Relaxed structures from a DFT study of interstitial C at the Si core of the basal 30° Shockley partial in SiC (P63mc)

They can include metastable forms and reference structures, such as a clean host or a free molecule. Learned potentials proposed many of the starting structures, and made any amorphous part.

The defect in the perfect supercell (C449Si448, charge -1, net moment 1 μB), relaxed in r2SCAN:
897
Lattice="18.6574 -20.1532 -1.5388 18.6574 20.1532 1.5388 0 0 12.3107" pbc="T T T"
Si 17.623 -17.651 0.048
C 17.707 -15.763 0.046
Si 15.973 -15.116 0.005
Si 21.415 -15.044 0.027
C 15.986 -13.231 0
C 21.359 -13.177 0.026
Si 14.217 -12.601 -0.002
Si 19.547 -12.63 -0.022
Si 24.887 -12.592 0.004
C 14.214 -10.705 0
C 19.552 -10.714 0
C 24.884 -10.696 0.002
Si 10.661 -10.08 0.001
Si 15.999 -10.095 -0.005
Si 21.324 -10.084 0.003
Si 26.658 -10.077 0.001
C 10.661 -8.191 0.001
C 15.994 -8.199 0
C 21.324 -8.19 0.002
C 26.656 -8.188 0.001
Si 7.108 -7.557 0.001
Si 12.44 -7.563 0.001
Si 17.771 -7.568 -0.001
Si 23.099 -7.559 0.001
Si 28.431 -7.559 0.001
C 7.108 -5.663 0.001
C 12.439 -5.667 0.001
C 17.769 -5.669 0.001
C 23.098 -5.664 0.001
C 28.427 -5.665 0.001
Si 5.331 -5.036 0.001
Si 10.663 -5.042 0.001
Si 15.993 -5.047 0
Si 21.321 -5.043 0
Si 26.651 -5.04 0.001
Si 31.978 -5.045 0.001
C 10.664 -3.153 0.001
C 15.993 -3.156 0.001
C 21.32 -3.153 0.001
C 26.646 -3.152 0.001
C 31.97 -3.161 0.001
C 5.334 -3.149 0.001
Si 3.557 -2.514 0.001
Si 8.888 -2.519 0.001
Si 14.217 -2.525 0.001
Si 19.544 -2.524 0.001
Si 24.87 -2.521 0.001
Si 30.195 -2.524 0.001
C 35.466 -0.684 0.001
C 3.569 -0.622 0.001
C 8.893 -0.625 0.001
C 14.219 -0.629 0.001
C 19.543 -0.628 0.001
C 24.866 -0.627 0.001
C 30.183 -0.632 0.001
Si 37.238 -0.072 0.001
Si 5.346 0.008 0.001
Si 10.669 -0.002 0.001
Si 15.994 -0.005 0.001
Si 21.318 -0.003 0.001
Si 26.641 -0.003 0.001
Si 31.958 -0.009 0.001
Si 18.651 -20.15 1.531
C 18.651 -18.27 1.517
Si 20.443 -17.617 1.506
C 15.074 -15.744 1.549
C 20.45 -15.725 1.519
Si 18.649 -15.126 1.526
C 13.32 -13.229 1.539
C 18.661 -13.236 1.536
C 24.008 -13.216 1.549
Si 16.885 -12.609 1.534
C 11.548 -10.703 1.54
C 16.883 -10.71 1.539
C 22.224 -10.684 1.549
Si 13.329 -10.084 1.538
Si 18.663 -10.091 1.534
Si 23.996 -10.071 1.543
C 7.995 -8.189 1.539
C 13.327 -8.193 1.54
C 18.659 -8.196 1.539
C 23.992 -8.184 1.54
C 29.32 -8.19 1.54
Si 9.774 -7.56 1.54
Si 15.107 -7.567 1.538
Si 20.434 -7.563 1.539
Si 25.766 -7.556 1.54
C 9.774 -5.665 1.54
C 15.105 -5.67 1.539
C 20.433 -5.666 1.539
C 25.764 -5.662 1.54
C 31.091 -5.668 1.541
Si 7.997 -5.039 1.54
Si 13.329 -5.045 1.539
Si 18.657 -5.046 1.539
Si 23.985 -5.041 1.539
Si 29.315 -5.042 1.54
C 7.999 -3.151 1.54
C 13.329 -3.155 1.54
C 18.656 -3.155 1.539
C 23.983 -3.152 1.539
C 29.309 -3.155 1.541
Si 6.222 -2.516 1.54
Si 11.553 -2.523 1.54
Si 16.88 -2.525 1.539
Si 22.207 -2.522 1.539
Si 27.533 -2.522 1.54
Si 32.854 -2.53 1.542
C 0.891 -0.617 1.532
C 6.23 -0.622 1.541
C 11.556 -0.628 1.54
C 16.881 -0.629 1.539
C 22.205 -0.627 1.54
C 27.526 -0.628 1.54
C 32.835 -0.641 1.544
Si 2.68 0.012 1.531
Si 8.007 0.001 1.541
Si 13.332 -0.004 1.54
Si 18.656 -0.004 1.539
Si 23.98 -0.003 1.539
Si 29.301 -0.004 1.541
Si 34.606 -0.014 1.544
C 8.021 1.89 1.544
C 13.336 1.885 1.54
C 18.657 1.885 1.539
C 23.979 1.886 1.539
C 29.293 1.884 1.542
Si 9.792 2.519 1.542
Si 15.11 2.516 1.54
Si 20.432 2.517 1.539
Si 25.754 2.518 1.54
Si 31.068 2.514 1.544
C 9.794 4.414 1.541
C 15.112 4.412 1.54
C 20.434 4.413 1.539
C 25.757 4.413 1.539
C 31.079 4.41 1.541
Si 8.018 5.04 1.543
Si 13.336 5.036 1.54
Si 18.659 5.037 1.539
Si 23.983 5.037 1.539
Si 29.309 5.035 1.54
C 8.01 6.929 1.541
C 13.334 6.925 1.54
C 18.659 6.926 1.539
C 23.985 6.926 1.539
C 29.312 6.925 1.54
Si 11.557 7.556 1.54
Si 16.883 7.557 1.539
Si 22.21 7.558 1.539
Si 27.538 7.556 1.54
C 11.554 9.451 1.54
C 16.882 9.451 1.539
C 22.21 9.453 1.539
C 27.539 9.451 1.54
Si 13.329 10.074 1.539
Si 18.658 10.076 1.539
Si 23.987 10.077 1.539
C 13.327 11.961 1.54
C 18.657 11.964 1.539
C 23.987 11.965 1.539
Si 15.102 12.592 1.539
Si 20.433 12.598 1.539
C 15.098 14.483 1.539
C 20.432 14.492 1.539
Si 18.653 15.117 1.539
C 18.645 17.004 1.539
Si 16.846 17.605 1.539
Si 22.228 -12.572 1.554
C 2.784 1.889 1.576
C 34.522 1.865 1.585
Si 4.529 2.529 1.577
C 4.517 4.425 1.566
Si 17.766 -17.636 3.072
C 17.77 -15.744 3.081
Si 15.988 -15.124 3.076
Si 21.329 -15.115 3.073
C 15.992 -13.233 3.078
C 21.333 -13.224 3.08
Si 14.216 -12.603 3.077
Si 19.549 -12.604 3.073
Si 24.891 -12.59 3.083
C 14.215 -10.706 3.078
C 19.551 -10.706 3.078
C 24.887 -10.696 3.081
Si 10.661 -10.08 3.078
Si 15.996 -10.088 3.077
Si 21.326 -10.075 3.081
Si 26.66 -10.075 3.079
C 10.661 -8.191 3.079
C 15.993 -8.196 3.078
C 21.323 -8.186 3.08
C 26.656 -8.187 3.079
Si 7.108 -7.557 3.078
Si 12.44 -7.563 3.078
Si 17.771 -7.567 3.077
Si 23.099 -7.558 3.079
Si 28.431 -7.558 3.079
C 7.108 -5.663 3.078
C 12.44 -5.667 3.079
C 17.769 -5.669 3.078
C 23.098 -5.663 3.078
C 28.427 -5.665 3.079
Si 5.331 -5.037 3.078
Si 10.663 -5.042 3.079
Si 15.993 -5.047 3.078
Si 21.32 -5.042 3.078
Si 26.65 -5.04 3.079
Si 31.978 -5.044 3.081
C 10.665 -3.153 3.079
C 15.993 -3.156 3.078
C 21.319 -3.153 3.078
C 26.646 -3.152 3.079
C 31.971 -3.158 3.082
C 5.333 -3.149 3.078
Si 3.554 -2.514 3.079
Si 8.888 -2.521 3.079
Si 14.217 -2.525 3.078
Si 19.543 -2.524 3.078
Si 24.87 -2.521 3.079
Si 30.195 -2.523 3.08
C 3.56 -0.622 3.078
C 8.893 -0.626 3.08
C 14.219 -0.629 3.078
C 19.543 -0.628 3.078
C 24.866 -0.627 3.079
C 30.184 -0.631 3.082
C 35.526 -0.628 3.074
Si 5.343 0 3.083
Si 10.669 -0.003 3.079
Si 15.994 -0.005 3.078
Si 21.318 -0.003 3.078
Si 26.641 -0.003 3.079
Si 31.959 -0.004 3.083
C 5.385 1.886 3.105
C 10.677 1.886 3.08
C 15.997 1.885 3.078
C 21.318 1.886 3.078
C 26.637 1.886 3.079
C 31.93 1.882 3.097
Si 7.145 2.522 3.093
Si 12.45 2.517 3.079
Si 17.771 2.517 3.078
Si 23.093 2.518 3.078
Si 28.412 2.517 3.081
Si 33.696 2.515 3.103
C 7.145 4.417 3.09
C 12.452 4.412 3.079
C 17.773 4.412 3.078
C 23.095 4.413 3.078
C 28.418 4.412 3.079
Si 5.372 5.047 3.095
Si 10.677 5.037 3.08
Si 15.998 5.036 3.078
Si 21.321 5.037 3.078
Si 26.645 5.037 3.079
Si 31.968 5.035 3.083
C 10.672 6.926 3.079
C 15.997 6.925 3.078
C 21.322 6.926 3.078
C 26.648 6.926 3.079
Si 8.895 7.559 3.08
Si 14.221 7.556 3.078
Si 19.546 7.558 3.078
Si 24.873 7.558 3.078
Si 30.204 7.555 3.078
C 8.891 9.453 3.079
C 14.218 9.45 3.078
C 19.546 9.452 3.078
C 24.874 9.453 3.078
Si 10.665 10.075 3.079
Si 15.994 10.075 3.078
Si 21.322 10.078 3.078
Si 26.652 10.075 3.078
C 15.992 11.962 3.079
C 21.322 11.966 3.078
Si 12.438 12.593 3.079
Si 17.768 12.596 3.078
Si 23.099 12.598 3.078
C 17.765 14.488 3.079
C 23.099 14.492 3.078
Si 15.984 15.105 3.082
Si 21.322 15.118 3.078
C 15.974 16.984 3.086
C 21.323 17.005 3.077
Si 19.545 17.639 3.077
C 18.655 -18.267 4.617
Si 20.437 -17.632 4.617
C 15.095 -15.743 4.617
C 20.441 -15.738 4.617
Si 18.657 -15.121 4.617
C 13.323 -13.23 4.617
C 18.662 -13.231 4.617
C 24.001 -13.223 4.617
Si 16.883 -12.606 4.617
Si 22.217 -12.596 4.617
C 11.548 -10.704 4.617
C 16.883 -10.708 4.617
C 22.218 -10.699 4.617
Si 13.329 -10.084 4.617
Si 18.661 -10.087 4.617
Si 23.993 -10.075 4.617
C 7.995 -8.189 4.617
C 13.327 -8.194 4.617
C 18.658 -8.194 4.617
C 23.989 -8.187 4.617
C 29.321 -8.19 4.617
Si 9.774 -7.56 4.617
Si 15.106 -7.566 4.617
Si 20.433 -7.559 4.617
Si 25.765 -7.558 4.617
C 9.774 -5.665 4.617
C 15.105 -5.669 4.617
C 20.433 -5.664 4.617
C 25.762 -5.663 4.617
C 31.091 -5.667 4.619
Si 7.997 -5.04 4.617
Si 13.329 -5.045 4.617
Si 18.656 -5.045 4.617
Si 23.985 -5.041 4.617
Si 29.314 -5.041 4.618
C 7.999 -3.152 4.617
C 13.329 -3.155 4.617
C 18.656 -3.154 4.617
C 23.983 -3.152 4.617
C 29.309 -3.154 4.619
Si 6.222 -2.519 4.618
Si 11.554 -2.523 4.617
Si 16.88 -2.525 4.617
Si 22.206 -2.522 4.617
Si 27.533 -2.521 4.618
Si 32.864 -2.521 4.617
C 0.886 -0.623 4.614
C 6.229 -0.627 4.621
C 11.557 -0.629 4.617
C 16.881 -0.629 4.617
C 22.204 -0.627 4.617
C 27.526 -0.627 4.619
C 32.86 -0.627 4.617
Si 2.665 0.008 4.613
Si 8.006 -0.002 4.62
Si 13.333 -0.005 4.617
Si 18.656 -0.004 4.617
Si 23.979 -0.003 4.617
Si 29.301 -0.002 4.62
Si 34.64 0 4.615
C 2.667 1.896 4.608
C 8.024 1.886 4.626
C 13.338 1.884 4.617
C 18.657 1.885 4.617
C 23.977 1.886 4.617
C 29.29 1.886 4.624
C 34.635 1.886 4.618
Si 4.453 2.522 4.618
Si 9.794 2.518 4.622
Si 15.112 2.516 4.617
Si 20.432 2.517 4.617
Si 25.751 2.518 4.617
Si 31.063 2.517 4.626
C 4.457 4.417 4.618
C 9.795 4.413 4.621
C 15.113 4.411 4.617
C 20.434 4.413 4.617
C 25.755 4.413 4.617
C 31.076 4.412 4.622
Si 8.02 5.04 4.624
Si 13.338 5.036 4.617
Si 18.66 5.037 4.617
Si 23.982 5.038 4.617
Si 29.306 5.037 4.619
C 8.012 6.93 4.621
C 13.335 6.925 4.617
C 18.659 6.926 4.617
C 23.984 6.927 4.617
C 29.312 6.926 4.618
Si 11.559 7.557 4.617
Si 16.884 7.557 4.617
Si 22.209 7.558 4.617
Si 27.538 7.557 4.617
C 11.555 9.451 4.617
C 16.882 9.451 4.617
C 22.21 9.453 4.617
C 27.539 9.452 4.617
Si 13.33 10.074 4.617
Si 18.658 10.077 4.617
Si 23.987 10.077 4.617
C 13.327 11.961 4.618
C 18.657 11.964 4.617
C 23.987 11.966 4.617
Si 15.103 12.592 4.619
Si 20.434 12.598 4.617
C 15.098 14.483 4.621
C 20.433 14.492 4.617
Si 18.655 15.117 4.616
C 18.653 17.004 4.616
Si 16.872 17.632 4.615
Si 17.766 -17.636 6.162
C 17.77 -15.744 6.153
Si 15.988 -15.124 6.158
Si 21.328 -15.115 6.162
C 15.992 -13.233 6.157
C 21.333 -13.224 6.155
Si 14.216 -12.603 6.157
Si 19.549 -12.604 6.162
Si 24.891 -12.59 6.152
C 14.215 -10.706 6.156
C 19.551 -10.706 6.157
C 24.887 -10.696 6.154
Si 10.661 -10.08 6.156
Si 15.996 -10.088 6.158
Si 21.326 -10.076 6.153
Si 26.66 -10.075 6.155
C 10.661 -8.191 6.156
C 15.993 -8.196 6.156
C 21.323 -8.186 6.154
C 26.656 -8.187 6.156
Si 7.107 -7.557 6.156
Si 12.44 -7.563 6.156
Si 17.771 -7.567 6.157
Si 23.099 -7.558 6.156
Si 28.431 -7.558 6.156
C 7.107 -5.663 6.156
C 12.44 -5.667 6.156
C 17.769 -5.669 6.156
C 23.098 -5.663 6.156
C 28.426 -5.665 6.156
Si 5.33 -5.037 6.156
Si 10.664 -5.043 6.156
Si 15.993 -5.047 6.156
Si 21.32 -5.042 6.156
Si 26.65 -5.04 6.156
Si 31.98 -5.041 6.156
C 10.665 -3.154 6.156
C 15.993 -3.156 6.156
C 21.319 -3.153 6.156
C 26.645 -3.152 6.156
C 31.976 -3.153 6.156
C 5.331 -3.15 6.156
Si 3.552 -2.513 6.156
Si 8.889 -2.522 6.156
Si 14.217 -2.525 6.156
Si 19.543 -2.524 6.156
Si 24.869 -2.521 6.156
Si 30.199 -2.521 6.156
C 3.555 -0.619 6.156
C 8.896 -0.629 6.156
C 14.219 -0.629 6.156
C 19.542 -0.628 6.156
C 24.864 -0.627 6.156
C 30.194 -0.627 6.156
C 35.531 -0.625 6.156
Si -0.003 0.001 6.156
Si 5.335 0.001 6.156
Si 10.671 -0.004 6.156
Si 15.995 -0.005 6.156
Si 21.317 -0.003 6.156
Si 26.639 -0.002 6.156
Si 31.972 -0.001 6.156
C 5.342 1.889 6.156
C 10.683 1.884 6.156
C 15.998 1.885 6.156
C 21.317 1.886 6.156
C 26.632 1.886 6.156
C 31.966 1.887 6.156
Si 7.122 2.52 6.156
Si 12.454 2.517 6.156
Si 17.772 2.517 6.156
Si 23.092 2.518 6.156
Si 28.405 2.518 6.156
Si 33.751 2.517 6.156
C 7.124 4.415 6.156
C 12.455 4.412 6.156
C 17.773 4.412 6.156
C 23.095 4.413 6.156
C 28.413 4.413 6.156
Si 5.342 5.04 6.156
Si 10.681 5.038 6.156
Si 15.998 5.036 6.156
Si 21.321 5.037 6.156
Si 26.643 5.038 6.156
Si 31.976 5.033 6.156
C 10.675 6.927 6.156
C 15.997 6.925 6.156
C 21.321 6.926 6.156
C 26.647 6.927 6.156
Si 8.898 7.56 6.156
Si 14.221 7.556 6.156
Si 19.546 7.558 6.156
Si 24.873 7.558 6.156
Si 30.205 7.554 6.156
C 8.893 9.455 6.156
C 14.219 9.45 6.156
C 19.546 9.452 6.156
C 24.874 9.453 6.156
Si 10.667 10.076 6.156
Si 15.994 10.075 6.156
Si 21.322 10.078 6.156
Si 26.652 10.076 6.156
C 15.993 11.962 6.157
C 21.322 11.966 6.156
Si 12.438 12.594 6.157
Si 17.769 12.597 6.156
Si 23.099 12.598 6.156
C 17.767 14.491 6.156
C 23.099 14.492 6.156
Si 15.988 15.114 6.156
Si 21.321 15.118 6.156
C 15.985 17.001 6.156
C 21.322 17.005 6.156
Si 19.543 17.639 6.155
Si 18.651 -20.15 7.704
C 18.651 -18.27 7.717
Si 20.443 -17.617 7.728
C 15.074 -15.744 7.685
C 20.45 -15.725 7.716
Si 18.649 -15.126 7.709
C 13.32 -13.229 7.695
C 18.661 -13.236 7.698
C 24.008 -13.216 7.686
Si 16.885 -12.609 7.7
Si 22.228 -12.572 7.681
C 11.548 -10.703 7.695
C 16.883 -10.71 7.695
C 22.224 -10.684 7.685
Si 13.329 -10.084 7.696
Si 18.663 -10.091 7.7
Si 23.996 -10.071 7.692
C 7.995 -8.189 7.695
C 13.327 -8.193 7.695
C 18.659 -8.196 7.695
C 23.992 -8.184 7.694
C 29.32 -8.19 7.695
Si 9.774 -7.56 7.695
Si 15.107 -7.567 7.697
Si 20.434 -7.563 7.696
Si 25.766 -7.556 7.695
C 9.774 -5.665 7.695
C 15.105 -5.67 7.695
C 20.433 -5.666 7.695
C 25.763 -5.662 7.695
C 31.091 -5.667 7.693
Si 7.997 -5.04 7.695
Si 13.329 -5.045 7.695
Si 18.657 -5.046 7.695
Si 23.985 -5.041 7.695
Si 29.314 -5.041 7.694
C 7.999 -3.152 7.695
C 13.33 -3.155 7.695
C 18.656 -3.155 7.695
C 23.983 -3.152 7.695
C 29.309 -3.154 7.693
Si 6.222 -2.519 7.693
Si 11.554 -2.524 7.695
Si 16.88 -2.525 7.695
Si 22.206 -2.522 7.695
Si 27.533 -2.521 7.694
Si 32.864 -2.521 7.695
C 0.886 -0.623 7.698
C 6.229 -0.627 7.691
C 11.558 -0.629 7.695
C 16.881 -0.629 7.695
C 22.204 -0.627 7.695
C 27.526 -0.627 7.693
C 32.86 -0.627 7.695
Si 2.665 0.008 7.699
Si 8.006 -0.002 7.692
Si 13.333 -0.005 7.695
Si 18.656 -0.004 7.695
Si 23.979 -0.003 7.695
Si 29.301 -0.002 7.692
Si 34.64 0 7.697
C 2.667 1.896 7.705
C 8.024 1.886 7.686
C 13.338 1.884 7.695
C 18.657 1.885 7.695
C 23.976 1.886 7.695
C 29.29 1.886 7.688
C 34.635 1.886 7.694
Si 4.453 2.522 7.694
Si 9.794 2.518 7.69
Si 15.112 2.516 7.695
Si 20.432 2.517 7.695
Si 25.751 2.518 7.695
Si 31.063 2.517 7.686
C 4.457 4.417 7.694
C 9.795 4.413 7.691
C 15.113 4.411 7.695
C 20.434 4.413 7.695
C 25.755 4.413 7.695
C 31.076 4.412 7.69
Si 8.02 5.04 7.688
Si 13.338 5.036 7.695
Si 18.66 5.037 7.695
Si 23.982 5.038 7.695
Si 29.306 5.037 7.693
C 8.012 6.93 7.691
C 13.335 6.925 7.695
C 18.659 6.925 7.695
C 23.984 6.927 7.695
C 29.312 6.926 7.694
Si 11.559 7.557 7.695
Si 16.884 7.557 7.695
Si 22.209 7.558 7.695
Si 27.538 7.557 7.695
C 11.556 9.452 7.695
C 16.883 9.45 7.695
C 22.21 9.453 7.695
C 27.539 9.452 7.695
Si 13.33 10.075 7.695
Si 18.658 10.077 7.695
Si 23.987 10.077 7.695
C 13.328 11.962 7.695
C 18.657 11.965 7.695
C 23.987 11.966 7.695
Si 15.104 12.595 7.695
Si 20.434 12.598 7.695
C 15.1 14.488 7.695
C 20.433 14.492 7.695
Si 18.655 15.117 7.695
C 18.654 17.004 7.695
Si 16.875 17.636 7.695
Si 17.623 -17.651 9.187
C 17.707 -15.762 9.188
Si 15.973 -15.116 9.229
Si 21.415 -15.044 9.207
C 15.986 -13.231 9.235
C 21.358 -13.177 9.209
Si 14.217 -12.601 9.237
Si 24.887 -12.592 9.231
C 14.214 -10.705 9.235
C 19.552 -10.714 9.235
C 24.884 -10.696 9.232
Si 10.661 -10.08 9.234
Si 15.999 -10.095 9.239
Si 21.324 -10.084 9.232
Si 26.658 -10.077 9.233
C 10.661 -8.191 9.234
C 15.994 -8.199 9.235
C 21.324 -8.191 9.233
C 26.656 -8.188 9.233
Si 7.108 -7.557 9.234
Si 12.44 -7.563 9.234
Si 17.771 -7.568 9.235
Si 23.099 -7.56 9.234
Si 28.431 -7.559 9.233
C 7.108 -5.663 9.234
C 12.439 -5.667 9.234
C 17.769 -5.67 9.234
C 23.098 -5.664 9.234
C 28.427 -5.665 9.233
Si 5.331 -5.037 9.234
Si 10.663 -5.042 9.234
Si 15.993 -5.047 9.234
Si 21.32 -5.043 9.234
Si 26.65 -5.04 9.234
Si 31.978 -5.044 9.231
C 10.665 -3.153 9.234
C 15.993 -3.156 9.234
C 21.319 -3.153 9.234
C 26.646 -3.152 9.233
C 31.971 -3.158 9.23
C 5.333 -3.149 9.233
Si 3.554 -2.514 9.233
Si 8.888 -2.521 9.233
Si 14.217 -2.525 9.234
Si 19.543 -2.524 9.234
Si 24.87 -2.521 9.233
Si 30.195 -2.523 9.232
C 3.56 -0.622 9.234
C 8.893 -0.626 9.232
C 14.219 -0.629 9.234
C 19.543 -0.628 9.234
C 24.866 -0.627 9.233
C 30.184 -0.631 9.23
C 35.526 -0.628 9.238
Si 5.343 0 9.229
Si 10.669 -0.003 9.233
Si 15.994 -0.005 9.234
Si 21.318 -0.003 9.234
Si 26.641 -0.003 9.233
Si 31.959 -0.004 9.229
C 5.385 1.886 9.207
C 10.677 1.886 9.232
C 15.997 1.885 9.234
C 21.318 1.886 9.234
C 26.637 1.886 9.233
C 31.929 1.882 9.215
Si 7.145 2.522 9.22
Si 12.45 2.517 9.233
Si 17.771 2.517 9.234
Si 23.093 2.518 9.234
Si 28.412 2.517 9.231
Si 33.696 2.515 9.209
C 7.145 4.417 9.222
C 12.452 4.412 9.233
C 17.773 4.412 9.234
C 23.095 4.413 9.234
C 28.418 4.412 9.233
Si 5.372 5.047 9.217
Si 10.677 5.037 9.232
Si 15.998 5.036 9.234
Si 21.321 5.037 9.234
Si 26.645 5.037 9.233
Si 31.968 5.035 9.229
C 10.672 6.926 9.233
C 15.997 6.925 9.234
C 21.322 6.926 9.234
C 26.648 6.926 9.233
Si 8.895 7.559 9.232
Si 14.221 7.556 9.234
Si 19.546 7.558 9.234
Si 24.873 7.558 9.233
Si 30.204 7.555 9.234
C 8.891 9.453 9.233
C 14.219 9.45 9.234
C 19.546 9.452 9.234
C 24.874 9.453 9.233
Si 10.665 10.075 9.233
Si 15.994 10.075 9.233
Si 21.322 10.078 9.234
Si 26.652 10.075 9.234
C 15.993 11.962 9.233
C 21.322 11.966 9.234
Si 12.438 12.593 9.233
Si 17.769 12.597 9.234
Si 23.099 12.598 9.234
C 17.767 14.491 9.234
C 23.099 14.492 9.234
Si 15.988 15.114 9.233
Si 21.321 15.118 9.234
C 15.985 17.001 9.233
C 21.322 17.005 9.234
Si 19.543 17.639 9.235
Si 19.547 -12.63 9.257
C 2.784 1.889 10.736
C 34.522 1.865 10.727
Si 4.529 2.529 10.736
C 4.517 4.425 10.746
C 18.187 -18.445 10.773
Si 20.857 -17.46 10.773
C 19.138 -17.399 10.771
C 15.083 -15.747 10.772
C 20.708 -15.578 10.773
Si 18.755 -15.468 10.772
C 18.682 -13.309 10.773
C 13.319 -13.231 10.773
C 24.006 -13.22 10.773
Si 16.923 -12.645 10.773
Si 22.225 -12.583 10.773
C 11.547 -10.704 10.773
C 16.888 -10.724 10.773
C 22.222 -10.69 10.773
Si 13.328 -10.083 10.773
Si 18.663 -10.096 10.773
Si 23.993 -10.074 10.773
C 7.995 -8.189 10.772
C 13.327 -8.193 10.773
C 18.659 -8.197 10.773
C 23.992 -8.185 10.773
C 29.32 -8.191 10.772
Si 9.774 -7.56 10.773
Si 15.107 -7.568 10.773
Si 20.434 -7.565 10.773
Si 25.766 -7.557 10.773
C 9.774 -5.665 10.773
C 15.105 -5.67 10.773
C 20.434 -5.667 10.773
C 25.763 -5.663 10.773
C 31.091 -5.668 10.771
Si 7.997 -5.039 10.772
Si 13.329 -5.045 10.773
Si 18.657 -5.046 10.773
Si 23.985 -5.041 10.773
Si 29.315 -5.042 10.772
C 7.999 -3.151 10.772
C 13.329 -3.155 10.773
C 18.656 -3.155 10.773
C 23.983 -3.152 10.773
C 29.309 -3.155 10.772
Si 6.222 -2.516 10.772
Si 11.553 -2.523 10.773
Si 16.881 -2.525 10.773
Si 22.207 -2.523 10.773
Si 27.533 -2.522 10.772
Si 32.854 -2.53 10.77
C 0.891 -0.617 10.78
C 6.23 -0.622 10.771
C 11.556 -0.628 10.772
C 16.881 -0.629 10.773
C 22.205 -0.627 10.773
C 27.526 -0.628 10.772
C 32.835 -0.641 10.768
Si 2.68 0.012 10.78
Si 8.007 0.001 10.771
Si 13.332 -0.004 10.773
Si 18.656 -0.005 10.773
Si 23.98 -0.003 10.772
Si 29.301 -0.004 10.771
Si 34.606 -0.014 10.768
C 8.021 1.89 10.768
C 13.336 1.885 10.772
C 18.658 1.885 10.773
C 23.979 1.886 10.772
C 29.293 1.884 10.77
Si 9.792 2.519 10.771
Si 15.11 2.516 10.773
Si 20.432 2.517 10.773
Si 25.754 2.518 10.772
Si 31.068 2.514 10.768
C 9.794 4.414 10.771
C 15.112 4.412 10.773
C 20.434 4.413 10.773
C 25.757 4.413 10.773
C 31.079 4.41 10.771
Si 8.018 5.04 10.769
Si 13.336 5.036 10.772
Si 18.659 5.037 10.773
Si 23.983 5.037 10.773
Si 29.309 5.035 10.772
C 8.01 6.929 10.771
C 13.334 6.925 10.773
C 18.659 6.926 10.773
C 23.985 6.926 10.772
C 29.312 6.925 10.772
Si 11.557 7.557 10.772
Si 16.883 7.557 10.773
Si 22.21 7.558 10.772
Si 27.538 7.556 10.772
C 11.554 9.451 10.773
C 16.882 9.451 10.772
C 22.21 9.453 10.772
C 27.539 9.451 10.772
Si 13.329 10.074 10.772
Si 18.658 10.077 10.772
Si 23.987 10.077 10.772
C 13.327 11.961 10.772
C 18.657 11.964 10.772
C 23.987 11.965 10.773
Si 15.102 12.592 10.771
Si 20.434 12.598 10.773
C 15.098 14.483 10.769
C 20.433 14.492 10.773
Si 18.655 15.117 10.773
C 18.653 17.004 10.774
Si 16.872 17.632 10.774
C 5.375 1.899 12.311
C 10.677 1.886 12.311
C 15.996 1.885 12.311
C 21.318 1.886 12.311
C 26.638 1.886 12.311
C 31.938 1.879 12.311
Si 7.143 2.524 12.311
Si 12.45 2.517 12.311
Si 17.771 2.517 12.311
Si 23.093 2.518 12.311
Si 28.414 2.516 12.311
Si 33.712 2.508 12.311
C 7.143 4.418 12.311
C 12.451 4.412 12.311
C 17.773 4.412 12.311
C 23.096 4.413 12.311
C 28.419 4.412 12.311
Si 5.365 5.043 12.311
Si 10.676 5.037 12.311
Si 15.997 5.036 12.311
Si 21.321 5.037 12.311
Si 26.646 5.037 12.311
Si 31.973 5.031 12.311
C 10.671 6.926 12.311
C 15.996 6.925 12.311
C 21.322 6.926 12.311
C 26.648 6.926 12.311
Si 8.893 7.558 12.311
Si 14.22 7.556 12.311
Si 19.546 7.558 12.311
Si 24.874 7.557 12.311
Si 30.205 7.553 12.311
C 8.89 9.453 12.311
C 14.218 9.45 12.311
C 19.546 9.452 12.311
C 24.874 9.452 12.311
Si 10.665 10.075 12.311
Si 15.994 10.075 12.311
Si 21.322 10.078 12.311
Si 26.652 10.075 12.311
C 15.992 11.962 12.311
C 21.322 11.966 12.311
Si 12.438 12.592 12.311
Si 17.768 12.596 12.311
Si 23.099 12.598 12.311
C 17.765 14.488 12.311
C 23.099 14.492 12.311
Si 15.984 15.105 12.307
Si 21.322 15.118 12.312
C 15.974 16.984 12.303
C 21.323 17.005 12.312
Si 19.545 17.639 12.312
